Relaxed surfaces of CeAg2In (Fm-3m)

Miller indices refer to the conventional cell with roughly a = 7.1 Å. A slab's termination, or an adsorbate's site, needn't be the most stable one. Unless it was free, the lattice is the bulk crystal's, which may come from another functional.

A (111) slab (12 Ag, 6 Ce and 6 In atoms, net moment 7.6 μB), relaxed in r2SCAN with the first 10 atoms held:
24
Lattice="5.0458 0 0 0 8.7396 0 0 0 27.9397" pbc="T T F"
Ag 0 2.913 11.91
Ag 2.523 7.283 11.91
Ce 0 0 12.94
Ce 2.523 4.37 12.94
Ag 2.523 1.457 13.97
Ag 0 5.826 13.97
In 0 2.913 15
In 2.523 7.283 15
Ag 0 0 16.03
Ag 2.523 4.37 16.03
Ag 2.523 1.334 8.272
Ce 0 3.034 8.758
Ce 2.523 7.111 8.905
Ag 0 0.074 9.711
Ag 2.523 4.235 9.868
In 0 5.833 10.843
In 2.523 1.43 11.055
Ce 0 5.826 17.072
Ce 2.523 1.463 17.236
Ag 0 2.947 18.973
In 2.523 4.415 19.014
In 0 8.727 18.977
Ag 2.523 7.289 19.084
Ag 0 5.838 19.949

A (311) slab (40 Ag, 20 Ce and 20 In atoms, net moment 1.4 μB), relaxed in r2SCAN with the first 28 atoms held:
80
Lattice="10.0916 0 0 5.0458 16.7351 0 0 0 26.3377" pbc="T T F"
Ce 5.046 6.085 11.555
Ce 10.092 6.085 11.555
Ce 7.569 14.453 11.555
Ce 12.615 14.453 11.555
Ag 2.523 0.761 12.093
Ag 7.569 0.761 12.093
Ag 5.046 9.128 12.093
Ag 10.092 9.128 12.093
In 2.523 3.803 12.631
In 7.569 3.803 12.631
In 5.046 12.171 12.631
In 10.092 12.171 12.631
Ag 2.523 6.846 13.169
Ag 7.569 6.846 13.169
Ag 5.046 15.214 13.169
Ag 10.092 15.214 13.169
Ce 5.046 1.521 13.707
Ce 10.092 1.521 13.707
Ce 7.569 9.889 13.707
Ce 12.615 9.889 13.707
Ag 5.046 4.564 14.245
Ag 10.092 4.564 14.245
Ag 7.569 12.932 14.245
Ag 12.615 12.932 14.245
In 5.046 7.607 14.783
In 10.092 7.607 14.783
In 7.569 15.974 14.783
In 12.615 15.974 14.783
Ag 5.047 1.505 8.161
Ag 7.57 9.872 8.161
In 5.028 4.538 8.563
In 10.108 4.751 8.586
In 7.55 12.906 8.563
In 12.631 13.118 8.586
Ag 5.092 7.634 8.987
Ag 10.009 7.683 9.025
Ag 7.615 16.002 8.987
Ag 12.532 16.051 9.025
Ag 7.526 5.943 9.087
Ag 2.567 5.988 9.115
Ag 10.049 14.311 9.087
Ag 5.09 14.355 9.115
Ce 2.437 2.584 9.405
Ce 7.646 2.607 9.392
Ce 4.959 10.952 9.405
Ce 10.169 10.974 9.392
In 10.088 0.123 10.504
In 12.611 8.49 10.504
In 5.038 0.066 10.571
In 7.561 8.434 10.571
Ag 5.052 3.021 11.103
Ag 10.077 3.042 11.119
Ag 7.575 11.389 11.103
Ag 12.6 11.41 11.119
Ag 7.552 2.319 15.249
Ag 2.569 2.42 15.224
Ag 10.075 10.686 15.249
Ag 5.092 10.788 15.224
Ce 7.624 5.327 15.927
Ce 10.147 13.694 15.927
Ce 2.465 5.357 15.97
Ce 4.988 13.724 15.97
Ag 5.218 0.026 16.583
Ag 7.741 8.394 16.583
Ag 9.894 0 16.669
In 10.161 2.931 16.734
Ag 12.417 8.368 16.669
In 12.684 11.299 16.734
In 5.004 3.133 16.842
In 7.527 11.501 16.842
Ag 5.073 6.15 17.326
Ag 7.596 14.517 17.326
Ag 10.053 6.807 17.506
Ag 12.576 15.174 17.506
Ce 2.555 0.93 17.826
Ce 5.078 9.297 17.826
Ce 7.541 1.444 18.128
Ce 10.064 9.811 18.128
Ag 9.02 4.527 18.622
Ag 11.543 12.895 18.622

A (210) slab (32 Ag, 16 Ce and 16 In atoms), relaxed in r2SCAN with the first 20 atoms held:
64
Lattice="8.7396 0 0 2.9132 13.0282 0 0 0 28.345" pbc="T T F"
Ag 8.74 1.954 12.577
Ag 7.283 5.211 12.577
Ag 5.826 8.468 12.577
Ag 4.37 11.725 12.577
In 5.826 2.606 13.375
Ce 4.37 5.863 13.375
In 2.913 9.12 13.375
Ce 10.196 12.377 13.375
Ag 4.37 0 14.173
Ag 2.913 3.257 14.173
Ag 1.457 6.514 14.173
Ag 8.74 9.771 14.173
In 1.457 0.651 14.97
Ce 8.74 3.908 14.97
In 7.283 7.166 14.97
Ce 5.826 10.423 14.97
Ag 7.283 1.303 15.768
Ag 5.826 4.56 15.768
Ag 4.37 7.817 15.768
Ag 2.913 11.074 15.768
Ag 7.081 0.871 8.084
Ag 2.655 11.329 8.165
Ce 3.327 5.357 8.568
In 4.45 1.951 8.688
In 10.449 8.6 8.674
Ag 2.314 0.013 8.765
Ce 8.256 11.459 8.833
Ag 7.603 8.171 8.855
Ag 1.55 2.844 9.319
Ag 9.109 5.773 9.358
Ce 4.674 9.792 10.033
Ce 7.243 3.323 10.088
In 8.698 0.091 10.324
In 5.842 6.486 10.323
Ag 5.867 0.639 10.987
Ag 4.34 3.865 11.018
Ag 2.979 7.298 10.975
Ag 10.455 10.453 10.976
Ce 2.908 1.218 11.671
Ce 8.72 7.894 11.693
In 1.494 4.589 11.793
In 7.301 11.077 11.936
In 2.895 5.208 16.409
In 8.702 11.697 16.552
Ce 4.375 2.039 16.674
Ce 10.216 8.392 16.652
Ag 5.856 12.42 17.326
Ag 1.416 2.618 17.359
Ag 8.482 5.831 17.368
Ag 7.218 8.989 17.371
In 7.324 3.167 18.021
In 4.354 9.799 18.022
Ce 5.524 6.494 18.312
Ce 2.952 12.962 18.258
Ag 5.733 0.413 19.028
Ag 9.826 10.51 18.986
Ce 1.941 4.827 19.512
Ag 2.594 8.113 19.49
Ag 4.968 3.245 19.579
In 2.833 1.305 19.658
In 8.487 7.686 19.669
Ce 6.868 10.931 19.777
Ag 7.542 4.957 20.181
Ag 8.941 2.386 20.261

A (100) slab (32 Ag, 16 Ce and 16 In atoms), relaxed in r2SCAN with the first 24 atoms held:
64
Lattice="10.0916 0 0 -5.0458 10.0916 0 0 0 29.8517" pbc="T T F"
In 0 0 13.142
In 5.046 0 13.142
Ce 2.523 2.523 13.142
Ce 7.569 2.523 13.142
In 0 5.046 13.142
In 5.046 5.046 13.142
Ce -2.523 7.569 13.142
Ce 2.523 7.569 13.142
Ag 2.523 0 14.926
Ag 7.569 0 14.926
Ag 0 2.523 14.926
Ag 5.046 2.523 14.926
Ag -2.523 5.046 14.926
Ag 2.523 5.046 14.926
Ag 0 7.569 14.926
Ag 5.046 7.569 14.926
Ce 0 0 16.71
Ce 5.046 0 16.71
In 2.523 2.523 16.71
In 7.569 2.523 16.71
Ce 0 5.046 16.71
Ce 5.046 5.046 16.71
In -2.523 7.569 16.71
In 2.523 7.569 16.71
Ag 1.822 3.42 7.414
Ag 2.383 6.088 7.527
Ag -0.726 2.368 7.651
Ag 7.617 0.142 8.154
Ce 4.893 4.994 9.321
Ce 0.016 5.011 9.466
Ce -4.829 10.019 9.511
Ce -0.179 9.998 9.523
In 7.498 2.585 9.705
In -2.509 7.542 9.687
In 2.54 7.711 9.731
In 2.549 2.467 9.85
Ag 7.422 5.084 11.229
Ag 5.041 7.397 11.25
Ag 7.598 0.072 11.303
Ag -0.044 2.482 11.32
Ag 5.076 2.532 11.293
Ag 0.023 7.492 11.312
Ag 2.531 5.061 11.354
Ag -2.517 10.06 11.462
Ag -0.007 2.554 18.389
Ag 2.567 0.042 18.533
Ag 5.016 2.45 18.549
Ag -2.546 5.122 18.54
Ag 5.038 7.554 18.497
Ag 2.528 5.22 18.602
Ag 0.146 7.531 18.622
Ag 2.493 10.083 18.559
In -0.026 0.056 20.002
In 5.028 4.903 20.12
In 0.071 10.028 20.148
In -0.015 5.074 20.165
Ce 2.305 2.598 20.34
Ce 7.748 2.617 20.329
Ce -2.539 7.603 20.386
Ce 2.677 7.621 20.531
Ag 4.997 2.379 21.697
Ag 3.244 0.155 22.198
Ag 5.186 6.523 22.325
Ag -4.348 9.192 22.438
